Relaxed structures: Fm-3m Ir(110) on P-6m2 NbN(10-10)

5 cells of Ir(110) on 6 of NbN(10-10), with [1-1-1] along [1-216]; the film is strained by +1.3% and −3.4% in the plane and +0.5% along its normal. The learned potential PET-MAD placed the film on the substrate, for up to three pairs of terminations. DFT then relaxed up to 6 Å on each side of the interface, with the rest of the substrate held and the rest of the film rigid, and the same atoms of each slab alone.

The interface (Ir45N30Nb30), relaxed in r2SCAN+rVV10:
105
Lattice="5.7455 2.9481 0 -5.7455 5.8961 0 0 0 38.4" pbc="T T F"
Nb 0 2.946 7.45
Nb 2.872 2.946 7.45
Nb -2.873 5.895 7.45
Nb 0 5.895 7.45
Nb 2.872 5.895 7.45
Nb 0 8.843 7.45
N 1.434 1.471 8.292
N -1.439 4.419 8.292
N 1.434 4.419 8.292
N 4.307 4.419 8.292
N -1.439 7.367 8.292
N 1.434 7.367 8.292
Nb -0.001 1.473 9.976
Nb 2.872 1.473 9.976
Nb -2.874 4.421 9.976
Nb -0.001 4.421 9.976
Nb 2.872 4.421 9.976
Nb -0.001 7.369 9.976
N -1.439 2.947 10.837
N 1.434 2.947 10.837
N 4.306 2.947 10.837
N -4.312 5.895 10.837
N -1.439 5.895 10.837
N 1.434 5.895 10.837
Nb 0 0 12.541
Nb -2.873 2.948 12.541
Nb 0 2.948 12.541
Nb 2.873 2.948 12.541
Nb -2.873 5.896 12.541
Nb 0 5.896 12.541
N -1.436 1.474 13.392
N 1.436 1.474 13.392
N -4.309 4.422 13.392
N -1.436 4.422 13.392
N 1.436 4.422 13.392
N -1.436 7.37 13.392
Nb 0.002 1.469 15.107
Nb 2.873 1.474 15.09
Nb -2.874 4.417 15.095
Nb 0 4.422 15.1
Nb 2.874 4.428 15.095
Nb -0.002 7.375 15.107
N 1.449 2.958 15.946
N -1.449 5.887 15.946
N -1.438 2.941 15.951
N 4.31 2.945 15.951
N -4.31 5.9 15.951
N 1.439 5.904 15.951
Nb 0 0 17.723
Nb -2.872 2.948 17.684
Nb 0.01 2.944 17.663
Nb 2.871 2.955 17.651
Nb -2.87 5.889 17.651
Nb -0.01 5.901 17.663
N 4.289 4.382 18.285
N -4.289 4.463 18.286
N 1.523 1.492 18.354
N -1.392 4.304 18.389
N 1.393 4.541 18.389
N -1.523 7.353 18.353
Ir 2.874 1.474 20.065
Ir -0.694 3.376 20.227
Ir 4.089 3.884 20.223
Ir -4.087 4.961 20.224
Ir 0.696 5.469 20.227
Ir 0.605 1.173 21.524
Ir 1.755 3.508 21.535
Ir -1.753 5.337 21.535
Ir -0.604 7.672 21.524
Ir -2.872 2.949 21.561
Ir 2.874 1.475 22.871
Ir -0.568 3.24 22.872
Ir 4.024 3.83 22.884
Ir -4.022 5.016 22.884
Ir 0.57 5.605 22.872
Ir 0.572 1.181 24.25
Ir -2.872 2.948 24.257
Ir 1.722 3.541 24.257
Ir -1.72 5.305 24.257
Ir -0.57 7.665 24.25
Ir 2.874 1.475 25.627
Ir -0.574 3.244 25.627
Ir 4.023 3.833 25.627
Ir -4.021 5.013 25.627
Ir 0.576 5.602 25.627
Ir 0.576 1.179 26.951
Ir -2.871 2.948 26.951
Ir 1.725 3.538 26.951
Ir -1.722 5.306 26.951
Ir -0.573 7.665 26.951
Ir -0.572 3.242 28.331
Ir 4.024 3.832 28.331
Ir -4.02 5.011 28.331
Ir 0.577 5.601 28.331
Ir -2.871 7.37 28.331
Ir 0.579 1.178 29.732
Ir -2.869 2.947 29.732
Ir 1.728 3.536 29.732
Ir -1.72 5.305 29.732
Ir -0.57 7.664 29.732
Ir -0.568 3.24 30.941
Ir 4.029 3.829 30.941
Ir -4.015 5.009 30.941
Ir 0.581 5.598 30.941
Ir -2.866 7.367 30.941

The strained slab of Fm-3m Ir(110) alone (Ir45), relaxed in r2SCAN+rVV10:
45
Lattice="5.7455 2.9481 0 -5.7455 5.8961 0 0 0 24" pbc="T T F"
Ir 2.874 1.479 6.678
Ir -0.573 3.248 6.678
Ir 4.023 3.837 6.678
Ir -4.021 5.016 6.678
Ir 0.576 5.606 6.678
Ir 0.576 1.184 7.888
Ir -2.872 2.952 7.888
Ir 1.725 3.542 7.888
Ir -1.722 5.311 7.888
Ir -0.573 7.669 7.888
Ir 2.873 1.479 9.294
Ir -0.574 3.248 9.294
Ir 4.023 3.837 9.294
Ir -4.021 5.017 9.294
Ir 0.575 5.606 9.294
Ir 0.575 1.184 10.648
Ir -2.873 2.953 10.648
Ir 1.724 3.543 10.648
Ir -1.723 5.311 10.648
Ir -0.574 7.67 10.648
Ir 2.873 1.479 12.008
Ir -0.575 3.248 12.008
Ir 4.022 3.838 12.008
Ir -4.022 5.017 12.008
Ir 0.574 5.607 12.008
Ir 0.575 1.184 13.332
Ir -2.872 2.953 13.332
Ir 1.724 3.542 13.332
Ir -1.723 5.311 13.332
Ir -0.574 7.669 13.332
Ir 2.874 1.478 14.712
Ir -0.573 3.247 14.712
Ir 4.023 3.837 14.712
Ir -4.021 5.016 14.712
Ir 0.576 5.606 14.712
Ir 0.578 1.183 16.113
Ir -2.87 2.951 16.113
Ir 1.727 3.541 16.113
Ir -1.721 5.31 16.113
Ir -0.572 7.668 16.113
Ir -0.569 3.245 17.322
Ir 4.027 3.834 17.322
Ir -4.016 5.013 17.322
Ir 0.58 5.603 17.322
Ir -2.867 7.372 17.322
